Relaxed structures from a DFT study of the reaction MoF6* + H* → MoF5* + HF* on Si-terminated tetragonal MoSi2(112) precovered with 7.3 H per nm²

They can include metastable forms and reference structures, such as a clean host or a free molecule. Learned potentials proposed many of the starting structures, and made any amorphous part.

A slab (H9Mo24Si60), relaxed in rev-vdW-DF2 with the first 48 atoms held:
93
Lattice="12.8556 0 0 -3.222 9.6417 0 0 0 27.5" pbc="T T F"
Si 3.178 3.18 6
Si 9.606 3.18 6
Si -0.039 6.394 6
Si 6.389 6.394 6
Si 3.172 9.608 6
Si 9.6 9.608 6
Si 5.609 2.397 6.673
Si 12.036 2.397 6.673
Si 2.392 5.611 6.673
Si 8.82 5.611 6.673
Si -0.825 8.825 6.673
Si 5.603 8.825 6.673
Mo 1.581 1.583 7.321
Mo 8.009 1.583 7.321
Mo 4.793 4.797 7.321
Mo 11.22 4.797 7.321
Mo 1.576 8.011 7.321
Mo 8.004 8.011 7.321
Si 3.982 0.769 7.968
Si 10.41 0.769 7.968
Si 0.765 3.983 7.968
Si 7.193 3.983 7.968
Si 3.977 7.197 7.968
Si 10.404 7.197 7.968
Si 3.196 3.199 8.641
Si 9.624 3.199 8.641
Si -0.02 6.413 8.641
Si 6.407 6.413 8.641
Si 3.191 9.627 8.641
Si 9.619 9.627 8.641
Mo 5.597 2.385 9.289
Mo 12.024 2.385 9.289
Mo 2.38 5.599 9.289
Mo 8.808 5.599 9.289
Mo -0.836 8.813 9.289
Mo 5.591 8.813 9.289
Si 1.57 1.571 9.937
Si 7.997 1.571 9.937
Si 4.781 4.785 9.937
Si 11.209 4.785 9.937
Si 1.564 7.999 9.937
Si 7.992 7.999 9.937
Si 4 0.787 10.609
Si 10.428 0.787 10.609
Si 0.784 4.001 10.609
Si 7.212 4.001 10.609
Si 3.995 7.215 10.609
Si 10.423 7.215 10.609
Mo 3.179 3.203 11.264
Mo 9.628 3.189 11.274
Mo -0.027 6.4 11.278
Mo 6.399 6.415 11.272
Mo 3.196 9.602 11.257
Mo 9.615 9.618 11.28
Si 5.616 2.403 11.846
Si 12.038 2.401 11.883
Si 2.39 5.615 11.881
Si 8.823 5.615 11.877
Si -0.817 8.828 11.874
Si 5.601 8.829 11.879
Si 1.61 1.572 12.74
Si 8.018 1.56 12.746
Si 4.801 4.788 12.73
Si 8.021 8.007 12.745
Si 11.233 4.784 12.755
Si 1.588 8.014 12.754
Mo 4.034 0.805 13.148
Mo 10.445 0.804 13.201
Mo 0.798 4.014 13.207
Mo 7.221 4.015 13.154
Mo -2.416 7.228 13.218
Mo 4.009 7.223 13.202
Si 3.222 3.143 13.846
Si 9.633 3.151 13.848
Si 0.012 6.37 13.852
Si 6.447 6.361 13.852
Si -3.192 9.579 13.851
Si 3.23 9.571 13.851
Si 5.821 2.296 14.306
Si -0.547 2.22 14.498
Si 2.651 5.447 14.493
Si 9.076 5.44 14.503
Si -0.529 8.682 14.481
Si 5.869 8.661 14.49
H 10.251 0.448 14.912
H 0.576 3.676 14.917
H 3.801 6.881 14.914
H 10.22 6.887 14.928
H -0.71 2.208 15.99
H 2.517 5.412 15.987
H 8.935 5.415 15.999
H 5.715 8.643 15.983
H -0.613 8.704 15.986
